Relaxed structures from a DFT study of an adlayer of SiH on Mo(111)

They can include metastable forms and reference structures, such as a clean host or a free molecule. Learned potentials proposed many of the starting structures, and made any amorphous part.

A slab (H14Mo84Si14), relaxed in rev-vdW-DF2 with the first 42 atoms held:
112
Lattice="11.7814 0 0 -5.8907 10.203 0 0 0 27.5" pbc="T T F"
Mo 9.257 0.486 6
Mo 1.683 1.943 6
Mo 5.891 3.401 6
Mo -1.683 4.859 6
Mo 2.525 6.316 6
Mo 6.732 7.774 6
Mo -0.841 9.231 6
Mo 6.732 0.972 6.909
Mo -0.841 2.429 6.909
Mo 3.366 3.887 6.909
Mo 7.574 5.344 6.909
Mo 0 6.802 6.909
Mo 4.208 8.26 6.909
Mo -3.366 9.717 6.909
Mo 0 0 7.818
Mo 4.208 1.458 7.818
Mo 8.415 2.915 7.818
Mo 0.842 4.373 7.818
Mo 5.049 5.83 7.818
Mo -2.525 7.288 7.818
Mo 1.683 8.745 7.818
Mo 9.257 0.486 8.727
Mo 1.683 1.943 8.727
Mo 5.891 3.401 8.727
Mo -1.683 4.859 8.727
Mo 2.525 6.316 8.727
Mo 6.732 7.774 8.727
Mo -0.841 9.231 8.727
Mo 6.732 0.972 9.636
Mo -0.841 2.429 9.636
Mo 3.366 3.887 9.636
Mo 7.574 5.344 9.636
Mo 0 6.802 9.636
Mo 4.208 8.26 9.636
Mo -3.366 9.717 9.636
Mo 0 0 10.545
Mo 4.208 1.458 10.545
Mo 8.415 2.915 10.545
Mo 0.842 4.373 10.545
Mo 5.049 5.83 10.545
Mo -2.525 7.288 10.545
Mo 1.683 8.745 10.545
Mo 9.257 0.492 11.47
Mo 1.684 1.954 11.456
Mo 5.896 3.405 11.477
Mo -1.676 4.862 11.466
Mo 2.532 6.31 11.497
Mo 6.724 7.766 11.462
Mo -0.832 9.23 11.463
Mo -3.366 9.712 12.322
Mo 6.737 0.971 12.415
Mo -0.847 2.432 12.352
Mo 3.371 3.882 12.372
Mo 7.577 5.341 12.361
Mo 0.004 6.802 12.385
Mo 4.212 8.255 12.383
Mo 4.207 1.453 13.28
Mo 8.431 2.929 13.311
Mo 0.845 4.373 13.321
Mo 5.053 5.817 13.328
Mo -2.521 7.29 13.279
Mo 1.697 8.734 13.288
Mo 5.889 10.201 13.276
Mo 1.671 1.944 14.098
Mo 6.731 7.771 14.127
Mo -0.829 9.232 14.149
Mo 9.246 0.482 14.153
Mo 5.888 3.413 14.162
Mo -1.672 4.856 14.156
Mo 2.527 6.301 14.2
Mo -3.373 9.694 15.016
Mo 6.73 0.992 15.11
Mo -0.844 2.36 15.114
Mo 3.355 3.875 15.121
Mo 7.633 5.409 15.113
Mo -0.014 6.826 15.123
Mo 4.241 8.254 15.127
Mo 0.012 0.009 16.015
Mo 4.086 1.37 15.992
Mo -2.54 7.411 16.032
Mo 1.72 8.697 15.998
Mo 8.41 2.954 16.099
Mo 0.779 4.389 16.082
Mo 5.099 5.806 16.081
Si 1.627 2.059 16.603
Si 9.264 0.407 16.704
Si 5.644 3.158 16.669
Si -1.743 5.151 16.655
Si 6.77 7.878 16.669
Si -0.736 9.371 16.697
Si 2.995 4.979 17.41
Si 1.129 6.589 17.422
Si 3.45 7.37 17.422
Si -3.685 10.162 17.446
Si -1.147 3.122 17.476
Si 7.06 4.76 17.483
H -1.71 8.298 17.501
H 10.698 0.118 17.55
H 4.743 2.123 17.609
H 1.141 3.44 17.601
H -2.284 6.393 17.611
H 5.776 6.644 17.555
Si 7.912 1.761 18.237
Si 1.21 9.828 18.181
H 3.16 4.38 18.78
H 0.55 6.736 18.803
H 3.85 7.843 18.791
H -0.908 2.669 18.881
H 7.373 5.128 18.899
H -3.397 9.821 18.867
H 1.231 9.1 19.502
H 8.248 2.281 19.613

A slab (H16Mo84Si16), relaxed in rev-vdW-DF2 with the first 42 atoms held:
116
Lattice="11.7814 0 0 -5.8907 10.203 0 0 0 27.5" pbc="T T F"
Mo 9.257 0.486 6
Mo 1.683 1.943 6
Mo 5.891 3.401 6
Mo -1.683 4.859 6
Mo 2.525 6.316 6
Mo 6.732 7.774 6
Mo -0.841 9.231 6
Mo 6.732 0.972 6.909
Mo -0.841 2.429 6.909
Mo 3.366 3.887 6.909
Mo 7.574 5.344 6.909
Mo 0 6.802 6.909
Mo 4.208 8.26 6.909
Mo -3.366 9.717 6.909
Mo 0 0 7.818
Mo 4.208 1.458 7.818
Mo 8.415 2.915 7.818
Mo 0.842 4.373 7.818
Mo 5.049 5.83 7.818
Mo -2.525 7.288 7.818
Mo 1.683 8.745 7.818
Mo 9.257 0.486 8.727
Mo 1.683 1.943 8.727
Mo 5.891 3.401 8.727
Mo -1.683 4.859 8.727
Mo 2.525 6.316 8.727
Mo 6.732 7.774 8.727
Mo -0.841 9.231 8.727
Mo 6.732 0.972 9.636
Mo -0.841 2.429 9.636
Mo 3.366 3.887 9.636
Mo 7.574 5.344 9.636
Mo 0 6.802 9.636
Mo 4.208 8.26 9.636
Mo -3.366 9.717 9.636
Mo 0 0 10.545
Mo 4.208 1.458 10.545
Mo 8.415 2.915 10.545
Mo 0.842 4.373 10.545
Mo 5.049 5.83 10.545
Mo -2.525 7.288 10.545
Mo 1.683 8.745 10.545
Mo 9.262 0.485 11.457
Mo 1.679 1.957 11.46
Mo 5.895 3.396 11.465
Mo -1.675 4.855 11.502
Mo 2.514 6.32 11.492
Mo 6.735 7.772 11.458
Mo -0.831 9.228 11.462
Mo -3.354 9.711 12.336
Mo 6.738 0.97 12.389
Mo -0.841 2.432 12.374
Mo 3.356 3.888 12.366
Mo 7.585 5.336 12.392
Mo -0.001 6.796 12.397
Mo 4.209 8.263 12.357
Mo 4.203 1.456 13.277
Mo 8.427 2.914 13.296
Mo 0.825 4.399 13.332
Mo 5.036 5.827 13.251
Mo -2.511 7.276 13.278
Mo 1.685 8.732 13.31
Mo -5.866 10.199 13.278
Mo 9.254 0.481 14.103
Mo 1.673 1.948 14.116
Mo 5.886 3.403 14.124
Mo 6.743 7.775 14.113
Mo -0.844 9.225 14.132
Mo -1.692 4.857 14.246
Mo 2.508 6.334 14.194
Mo 6.675 0.963 15.089
Mo -0.829 2.379 15.1
Mo 3.346 3.875 15.09
Mo 7.582 5.306 15.072
Mo 4.236 8.298 15.06
Mo -3.327 9.707 15.071
Mo 0.015 6.878 15.177
Mo 5.01 5.837 15.943
Mo 4.158 1.513 15.975
Mo -2.551 7.328 16.017
Mo 8.345 2.786 16.075
Mo 0.815 4.474 16.116
Mo 1.729 8.784 16.121
Mo -5.718 10.17 16.066
Si 9.514 0.394 16.553
Si 1.578 2.191 16.616
Si 6.712 7.619 16.636
Si -0.941 9.342 16.638
Si 5.897 3.475 16.674
Si -1.335 3.438 17.368
Si 3.042 5.021 17.356
Si -1.164 5.759 17.386
Si 3.589 7.441 17.361
Si 2.412 0.284 17.492
H 10.867 0.311 17.55
H 4.946 2.416 17.512
Si 1.305 6.68 17.528
H -1.95 8.224 17.489
H 6.229 8.957 17.494
H 1.122 3.52 17.643
Si 7.866 1.158 18.038
Si 7.936 4.102 18.137
Si 5.979 5.559 18.183
Si -3.565 6.519 18.174
Si 0.548 9.602 18.328
H -1.006 2.794 18.69
H 3.253 4.411 18.715
H 4.029 7.883 18.731
H -0.89 6.182 18.809
H -3.383 9.989 18.899
H 1.145 6.702 19.019
H 8.727 1.114 19.291
H 5.34 5.728 19.531
H 8.099 3.686 19.579
H -3.236 6.981 19.565
H 0.515 8.964 19.687

A slab (H16Mo84Si16), relaxed in rev-vdW-DF2 with the first 42 atoms held:
116
Lattice="11.7814 0 0 -5.8907 10.203 0 0 0 27.5" pbc="T T F"
Mo 9.257 0.486 6
Mo 1.683 1.943 6
Mo 5.891 3.401 6
Mo -1.683 4.859 6
Mo 2.525 6.316 6
Mo 6.732 7.774 6
Mo -0.841 9.231 6
Mo 6.732 0.972 6.909
Mo -0.841 2.429 6.909
Mo 3.366 3.887 6.909
Mo 7.574 5.344 6.909
Mo 0 6.802 6.909
Mo 4.208 8.26 6.909
Mo -3.366 9.717 6.909
Mo 0 0 7.818
Mo 4.208 1.458 7.818
Mo 8.415 2.915 7.818
Mo 0.842 4.373 7.818
Mo 5.049 5.83 7.818
Mo -2.525 7.288 7.818
Mo 1.683 8.745 7.818
Mo 9.257 0.486 8.727
Mo 1.683 1.943 8.727
Mo 5.891 3.401 8.727
Mo -1.683 4.859 8.727
Mo 2.525 6.316 8.727
Mo 6.732 7.774 8.727
Mo -0.841 9.231 8.727
Mo 6.732 0.972 9.636
Mo -0.841 2.429 9.636
Mo 3.366 3.887 9.636
Mo 7.574 5.344 9.636
Mo 0 6.802 9.636
Mo 4.208 8.26 9.636
Mo -3.366 9.717 9.636
Mo 0 0 10.545
Mo 4.208 1.458 10.545
Mo 8.415 2.915 10.545
Mo 0.842 4.373 10.545
Mo 5.049 5.83 10.545
Mo -2.525 7.288 10.545
Mo 1.683 8.745 10.545
Mo 9.264 0.492 11.472
Mo 1.681 1.947 11.471
Mo 5.899 3.401 11.461
Mo -1.675 4.857 11.471
Mo 2.522 6.302 11.487
Mo 6.73 7.788 11.467
Mo -0.839 9.239 11.458
Mo 6.743 0.964 12.386
Mo -0.845 2.429 12.357
Mo 3.364 3.868 12.367
Mo 7.571 5.353 12.389
Mo -0.004 6.798 12.369
Mo 4.217 8.262 12.375
Mo -3.364 9.733 12.398
Mo -2.519 7.302 13.246
Mo -0.007 0.023 13.318
Mo 4.212 1.457 13.288
Mo 8.429 2.916 13.292
Mo 0.833 4.354 13.333
Mo 5.038 5.83 13.274
Mo 1.693 8.735 13.252
Mo 5.891 3.392 14.118
Mo -1.686 4.864 14.147
Mo 6.749 7.799 14.141
Mo -0.821 9.253 14.117
Mo 9.26 0.473 14.155
Mo 1.674 1.943 14.169
Mo 2.535 6.283 14.167
Mo 7.591 5.373 15.047
Mo 6.76 0.988 15.092
Mo -0.931 2.419 15.147
Mo 3.36 3.874 15.093
Mo 0 6.786 15.063
Mo 4.251 8.269 15.085
Mo -3.352 9.758 15.138
Mo 5.054 5.866 16.017
Mo -2.471 7.411 15.965
Mo 1.728 8.619 15.964
Mo 11.761 0.026 16.103
Mo 0.783 4.297 16.093
Mo 4.358 1.484 16.153
Mo 8.396 2.92 16.164
Si 5.995 3.622 16.581
Si -0.699 9.269 16.627
Si 9.1 0.404 16.687
Si 1.917 1.837 16.658
Si -1.825 4.987 16.67
Si 6.805 7.759 16.676
Si 3.006 4.924 17.392
Si 1.16 6.524 17.361
Si 3.475 7.338 17.374
H 10.506 0.067 17.532
Si -0.152 2.281 17.51
H 4.971 2.67 17.48
H -0.334 4.596 17.549
H -1.632 8.136 17.462
H 3.233 1.601 17.645
H 6.352 9.105 17.565
Si 6.223 5.742 18.231
Si -3.281 6.718 18.176
Si 1.368 9.414 18.232
Si 7.752 1.653 18.322
Si 8.128 4.278 18.299
Si 5.507 0.809 18.368
H 0.526 6.684 18.721
H 3.261 4.364 18.768
H 3.843 7.825 18.751
H -0.618 2.365 18.93
H -2.871 7.223 19.531
H 5.678 6.016 19.609
H 1.708 8.82 19.566
H 4.85 0.83 19.717
H 8.361 1.609 19.699
H 8.644 4.127 19.707

A slab (H16Mo84Si16), relaxed in rev-vdW-DF2 with the first 42 atoms held:
116
Lattice="11.7814 0 0 -5.8907 10.203 0 0 0 27.5" pbc="T T F"
Mo 9.257 0.486 6
Mo 1.683 1.943 6
Mo 5.891 3.401 6
Mo -1.683 4.859 6
Mo 2.525 6.316 6
Mo 6.732 7.774 6
Mo -0.841 9.231 6
Mo 6.732 0.972 6.909
Mo -0.841 2.429 6.909
Mo 3.366 3.887 6.909
Mo 7.574 5.344 6.909
Mo 0 6.802 6.909
Mo 4.208 8.26 6.909
Mo -3.366 9.717 6.909
Mo 0 0 7.818
Mo 4.208 1.458 7.818
Mo 8.415 2.915 7.818
Mo 0.842 4.373 7.818
Mo 5.049 5.83 7.818
Mo -2.525 7.288 7.818
Mo 1.683 8.745 7.818
Mo 9.257 0.486 8.727
Mo 1.683 1.943 8.727
Mo 5.891 3.401 8.727
Mo -1.683 4.859 8.727
Mo 2.525 6.316 8.727
Mo 6.732 7.774 8.727
Mo -0.841 9.231 8.727
Mo 6.732 0.972 9.636
Mo -0.841 2.429 9.636
Mo 3.366 3.887 9.636
Mo 7.574 5.344 9.636
Mo 0 6.802 9.636
Mo 4.208 8.26 9.636
Mo -3.366 9.717 9.636
Mo 0 0 10.545
Mo 4.208 1.458 10.545
Mo 8.415 2.915 10.545
Mo 0.842 4.373 10.545
Mo 5.049 5.83 10.545
Mo -2.525 7.288 10.545
Mo 1.683 8.745 10.545
Mo 9.255 0.476 11.464
Mo 1.679 1.953 11.47
Mo 5.904 3.41 11.458
Mo -1.678 4.852 11.471
Mo 2.512 6.318 11.498
Mo 6.733 7.772 11.463
Mo -0.831 9.224 11.467
Mo 6.739 0.971 12.347
Mo -0.839 2.426 12.361
Mo 3.36 3.889 12.368
Mo 7.58 5.348 12.404
Mo -0.01 6.795 12.375
Mo 4.206 8.258 12.382
Mo -3.357 9.713 12.379
Mo 4.219 1.468 13.234
Mo 8.432 2.898 13.303
Mo 0.836 4.361 13.338
Mo 5.036 5.834 13.275
Mo -2.518 7.282 13.279
Mo 1.678 8.74 13.327
Mo 5.894 10.193 13.271
Mo 1.692 1.937 14.14
Mo 5.905 3.428 14.112
Mo -0.838 9.237 14.124
Mo 9.249 0.482 14.153
Mo -1.678 4.845 14.161
Mo 2.495 6.323 14.201
Mo 6.746 7.771 14.155
Mo 6.701 1.024 15.092
Mo -0.811 2.326 15.114
Mo 3.352 3.898 15.096
Mo 7.585 5.354 15.101
Mo -0.007 6.799 15.107
Mo 4.193 8.268 15.098
Mo -3.335 9.73 15.069
Mo 4.287 1.567 15.96
Mo 4.968 5.843 15.984
Mo 8.458 2.912 16.109
Mo 0.807 4.28 16.108
Mo -2.568 7.399 16.08
Mo 1.627 8.814 16.1
Mo -5.774 10.143 16.079
Si 9.511 0.353 16.642
Si 5.913 3.534 16.645
Si -1.711 5.112 16.64
Si -0.9 9.375 16.643
Si 1.815 1.821 16.695
Si 6.548 7.714 16.684
Si 2.966 5.008 17.406
Si 1.092 6.568 17.404
H -3.811 7.259 17.415
Si 3.4 7.418 17.4
Si 7.49 0.929 17.483
H 4.943 2.418 17.459
Si -1.107 3.078 17.497
H 10.847 0.076 17.62
H 1.26 3.242 17.57
H -2.051 6.413 17.597
H 0.556 8.97 17.574
Si 3.616 0.928 18.237
Si 7.724 3.981 18.246
Si 6.095 5.583 18.195
Si -4.515 10.033 18.245
Si -2.523 8.72 18.325
H 3.198 4.411 18.769
H 0.486 6.704 18.776
H 3.858 7.838 18.772
H 6.958 0.954 18.883
H -0.931 2.633 18.917
H 4.056 1.537 19.537
H 5.386 5.806 19.508
H 0.842 0.109 19.625
H 8.025 3.443 19.625
H -2.197 8.133 19.668

A slab (H16Mo84Si16), relaxed in rev-vdW-DF2 with the first 42 atoms held:
116
Lattice="11.7814 0 0 -5.8907 10.203 0 0 0 27.5" pbc="T T F"
Mo 9.257 0.486 6
Mo 1.683 1.943 6
Mo 5.891 3.401 6
Mo -1.683 4.859 6
Mo 2.525 6.316 6
Mo 6.732 7.774 6
Mo -0.841 9.231 6
Mo 6.732 0.972 6.909
Mo -0.841 2.429 6.909
Mo 3.366 3.887 6.909
Mo 7.574 5.344 6.909
Mo 0 6.802 6.909
Mo 4.208 8.26 6.909
Mo -3.366 9.717 6.909
Mo 0 0 7.818
Mo 4.208 1.458 7.818
Mo 8.415 2.915 7.818
Mo 0.842 4.373 7.818
Mo 5.049 5.83 7.818
Mo -2.525 7.288 7.818
Mo 1.683 8.745 7.818
Mo 9.257 0.486 8.727
Mo 1.683 1.943 8.727
Mo 5.891 3.401 8.727
Mo -1.683 4.859 8.727
Mo 2.525 6.316 8.727
Mo 6.732 7.774 8.727
Mo -0.841 9.231 8.727
Mo 6.732 0.972 9.636
Mo -0.841 2.429 9.636
Mo 3.366 3.887 9.636
Mo 7.574 5.344 9.636
Mo 0 6.802 9.636
Mo 4.208 8.26 9.636
Mo -3.366 9.717 9.636
Mo 0 0 10.545
Mo 4.208 1.458 10.545
Mo 8.415 2.915 10.545
Mo 0.842 4.373 10.545
Mo 5.049 5.83 10.545
Mo -2.525 7.288 10.545
Mo 1.683 8.745 10.545
Mo 9.266 0.483 11.462
Mo 1.681 1.954 11.472
Mo 5.883 3.396 11.466
Mo -1.672 4.853 11.468
Mo 2.52 6.322 11.497
Mo 6.728 7.774 11.464
Mo -0.828 9.239 11.463
Mo -3.356 9.713 12.344
Mo 6.739 0.966 12.384
Mo -0.83 2.426 12.405
Mo 3.354 3.892 12.379
Mo 7.57 5.334 12.383
Mo 0 6.801 12.367
Mo 4.215 8.266 12.377
Mo -2.519 7.281 13.246
Mo 4.186 1.453 13.296
Mo 8.411 2.905 13.27
Mo 0.853 4.394 13.316
Mo 5.027 5.835 13.282
Mo 1.699 8.746 13.312
Mo -5.864 10.202 13.301
Mo 9.257 0.48 14.116
Mo 5.86 3.4 14.117
Mo -1.68 4.85 14.147
Mo 6.743 7.777 14.127
Mo -0.824 9.244 14.102
Mo 1.692 1.933 14.157
Mo 2.513 6.343 14.214
Mo 7.573 5.321 15.026
Mo 6.668 1 15.101
Mo -0.843 2.41 15.114
Mo 3.333 3.877 15.109
Mo 0.014 6.849 15.079
Mo 4.232 8.314 15.114
Mo -3.296 9.676 15.112
Mo 5.012 5.874 16.006
Mo -2.492 7.288 15.988
Mo 8.38 2.813 16.056
Mo 0.744 4.448 16.095
Mo -5.698 10.145 16.091
Mo 4.21 1.478 16.177
Mo 1.73 8.866 16.209
Si 9.604 0.526 16.57
Si 1.573 2.168 16.642
Si 5.962 3.593 16.615
Si -0.844 9.201 16.564
Si -1.874 4.818 16.674
Si 6.81 7.582 16.657
Si 2.998 5.036 17.379
Si 1.148 6.634 17.377
Si 3.5 7.432 17.424
Si 2.374 0.232 17.527
H 4.838 2.616 17.536
H -0.459 4.625 17.533
H -1.704 8.028 17.473
H 6.287 8.901 17.511
H 10.909 0.293 17.598
H 1.038 3.41 17.616
Si 7.673 1.066 17.833
Si 8.027 3.992 18.22
Si 6.173 5.601 18.193
Si -3.272 6.412 18.165
Si 5.207 0.782 18.403
Si 0.778 9.17 18.48
H 0.488 6.693 18.746
H 3.178 4.445 18.753
H 3.909 7.822 18.822
H -3.44 9.886 18.921
H 8.347 1.006 19.197
H -2.892 6.866 19.549
H 8.232 3.567 19.65
H 5.637 5.738 19.593
H 4.686 1.253 19.737
H 1.224 8.726 19.843

A slab (H17Mo84Si17), relaxed in rev-vdW-DF2 with the first 42 atoms held:
118
Lattice="11.7814 0 0 -5.8907 10.203 0 0 0 27.5" pbc="T T F"
Mo 9.257 0.486 6
Mo 1.683 1.943 6
Mo 5.891 3.401 6
Mo -1.683 4.859 6
Mo 2.525 6.316 6
Mo 6.732 7.774 6
Mo -0.841 9.231 6
Mo 6.732 0.972 6.909
Mo -0.841 2.429 6.909
Mo 3.366 3.887 6.909
Mo 7.574 5.344 6.909
Mo 0 6.802 6.909
Mo 4.208 8.26 6.909
Mo -3.366 9.717 6.909
Mo 0 0 7.818
Mo 4.208 1.458 7.818
Mo 8.415 2.915 7.818
Mo 0.842 4.373 7.818
Mo 5.049 5.83 7.818
Mo -2.525 7.288 7.818
Mo 1.683 8.745 7.818
Mo 9.257 0.486 8.727
Mo 1.683 1.943 8.727
Mo 5.891 3.401 8.727
Mo -1.683 4.859 8.727
Mo 2.525 6.316 8.727
Mo 6.732 7.774 8.727
Mo -0.841 9.231 8.727
Mo 6.732 0.972 9.636
Mo -0.841 2.429 9.636
Mo 3.366 3.887 9.636
Mo 7.574 5.344 9.636
Mo 0 6.802 9.636
Mo 4.208 8.26 9.636
Mo -3.366 9.717 9.636
Mo 0 0 10.545
Mo 4.208 1.458 10.545
Mo 8.415 2.915 10.545
Mo 0.842 4.373 10.545
Mo 5.049 5.83 10.545
Mo -2.525 7.288 10.545
Mo 1.683 8.745 10.545
Mo 9.261 0.485 11.458
Mo 1.682 1.955 11.464
Mo 5.895 3.392 11.466
Mo -1.675 4.854 11.501
Mo 2.511 6.321 11.49
Mo 6.734 7.774 11.456
Mo -0.831 9.231 11.466
Mo -3.356 9.707 12.338
Mo 6.736 0.968 12.383
Mo -0.836 2.43 12.377
Mo 3.356 3.895 12.366
Mo 7.582 5.332 12.393
Mo -0.001 6.796 12.393
Mo 4.211 8.266 12.359
Mo 5.03 5.832 13.245
Mo 0.026 0.001 13.279
Mo 4.197 1.456 13.28
Mo 8.427 2.91 13.3
Mo 0.831 4.394 13.324
Mo -2.517 7.275 13.271
Mo 1.685 8.737 13.313
Mo 9.244 0.476 14.11
Mo 1.7 1.942 14.134
Mo 5.874 3.393 14.127
Mo 6.739 7.774 14.105
Mo -0.841 9.237 14.111
Mo -1.687 4.855 14.241
Mo 2.507 6.352 14.201
Mo 6.653 0.986 15.102
Mo -0.813 2.382 15.083
Mo 3.349 3.872 15.068
Mo 7.587 5.317 15.051
Mo 0.008 6.865 15.145
Mo 4.23 8.322 15.064
Mo -3.333 9.708 15.083
Mo 5.005 5.872 15.926
Mo -2.553 7.323 16.018
Mo 8.363 2.779 16.066
Mo 0.821 4.469 16.101
Mo -5.717 10.16 16.066
Mo 4.192 1.483 16.151
Mo 1.7 8.831 16.247
Si 9.544 0.453 16.552
Si 1.584 2.196 16.626
Si 6.725 7.616 16.627
Si -0.89 9.242 16.582
Si 5.97 3.603 16.658
Si 3.071 5.007 17.328
Si -1.321 3.413 17.36
Si -1.169 5.739 17.362
Si 3.585 7.447 17.361
Si 2.343 0.26 17.51
H 4.726 2.644 17.499
Si 1.313 6.614 17.495
H -1.926 8.24 17.487
H 6.228 8.938 17.493
H 10.837 0.313 17.573
H 1.134 3.517 17.638
Si 7.651 1.07 17.861
Si 7.982 4.106 18.134
Si 5.976 5.609 18.171
Si -3.555 6.493 18.19
Si 5.193 0.847 18.385
Si 0.717 9.189 18.491
H -0.979 2.777 18.684
H 3.271 4.4 18.692
H 4.027 7.858 18.743
H -0.886 6.191 18.779
H -3.458 9.934 18.911
H 1.175 6.588 18.994
H 8.345 1.023 19.215
H 5.317 5.706 19.516
H 8.009 3.627 19.564
H -3.233 6.986 19.572
H 4.664 1.333 19.709
H 1.07 8.745 19.881

A slab (H17Mo84Si17), relaxed in rev-vdW-DF2 with the first 42 atoms held:
118
Lattice="11.7814 0 0 -5.8907 10.203 0 0 0 27.5" pbc="T T F"
Mo 9.257 0.486 6
Mo 1.683 1.943 6
Mo 5.891 3.401 6
Mo -1.683 4.859 6
Mo 2.525 6.316 6
Mo 6.732 7.774 6
Mo -0.841 9.231 6
Mo 6.732 0.972 6.909
Mo -0.841 2.429 6.909
Mo 3.366 3.887 6.909
Mo 7.574 5.344 6.909
Mo 0 6.802 6.909
Mo 4.208 8.26 6.909
Mo -3.366 9.717 6.909
Mo 0 0 7.818
Mo 4.208 1.458 7.818
Mo 8.415 2.915 7.818
Mo 0.842 4.373 7.818
Mo 5.049 5.83 7.818
Mo -2.525 7.288 7.818
Mo 1.683 8.745 7.818
Mo 9.257 0.486 8.727
Mo 1.683 1.943 8.727
Mo 5.891 3.401 8.727
Mo -1.683 4.859 8.727
Mo 2.525 6.316 8.727
Mo 6.732 7.774 8.727
Mo -0.841 9.231 8.727
Mo 6.732 0.972 9.636
Mo -0.841 2.429 9.636
Mo 3.366 3.887 9.636
Mo 7.574 5.344 9.636
Mo 0 6.802 9.636
Mo 4.208 8.26 9.636
Mo -3.366 9.717 9.636
Mo 0 0 10.545
Mo 4.208 1.458 10.545
Mo 8.415 2.915 10.545
Mo 0.842 4.373 10.545
Mo 5.049 5.83 10.545
Mo -2.525 7.288 10.545
Mo 1.683 8.745 10.545
Mo 9.265 0.493 11.471
Mo 1.687 1.944 11.457
Mo 5.906 3.391 11.469
Mo -1.686 4.858 11.486
Mo 2.516 6.31 11.48
Mo 6.731 7.78 11.463
Mo -0.836 9.238 11.464
Mo -0.839 2.431 12.346
Mo -3.356 9.715 12.343
Mo 6.74 0.974 12.402
Mo 3.372 3.876 12.364
Mo 7.576 5.345 12.399
Mo -0.014 6.799 12.375
Mo 4.21 8.265 12.37
Mo 5.042 5.833 13.249
Mo 0.018 0.004 13.302
Mo 4.213 1.442 13.289
Mo 8.446 2.913 13.319
Mo 0.829 4.369 13.297
Mo -2.527 7.301 13.277
Mo 1.682 8.741 13.264
Mo 1.705 1.93 14.123
Mo 5.9 3.409 14.122
Mo 6.736 7.785 14.13
Mo -0.831 9.246 14.138
Mo 9.248 0.491 14.17
Mo -1.689 4.847 14.203
Mo 2.508 6.303 14.153
Mo -0.819 2.348 15.035
Mo 3.366 3.869 15.05
Mo 6.726 1.025 15.127
Mo 7.602 5.365 15.103
Mo -0.041 6.801 15.097
Mo 4.233 8.298 15.06
Mo -3.36 9.735 15.118
Mo 4.993 5.87 15.967
Mo -2.549 7.43 16.031
Mo 1.706 8.65 15.972
Mo 0.041 0.016 16.097
Mo 0.791 4.398 16.06
Mo 4.267 1.48 16.172
Mo 8.442 2.98 16.293
Si 1.671 2.168 16.607
Si 5.914 3.604 16.593
Si 9.102 0.428 16.697
Si 6.659 7.719 16.66
Si -0.69 9.275 16.659
Si -1.685 5.221 16.86
Si 2.987 4.986 17.336
Si 3.444 7.381 17.343
Si -1.043 2.927 17.392
Si 1.122 6.56 17.388
Si 2.359 0.224 17.517
H 10.514 0.217 17.545
H 4.742 2.672 17.515
H -1.663 8.189 17.51
H 1.046 3.569 17.64
H 6.141 9.052 17.55
Si 5.95 5.715 18.236
Si -3.567 6.708 18.197
Si 1.338 9.453 18.238
Si 5.445 0.863 18.368
Si 7.73 1.641 18.378
Si 7.766 4.235 18.356
H -1.527 5.228 18.397
H 3.211 4.383 18.698
H 3.851 7.856 18.714
H -0.783 2.565 18.823
H 0.545 6.702 18.773
H -3.465 9.956 18.936
H 5.295 5.997 19.559
H -3.178 7.183 19.569
H 1.634 8.82 19.565
H 4.861 0.866 19.751
H 8.322 1.591 19.761
H 8.26 4.122 19.775
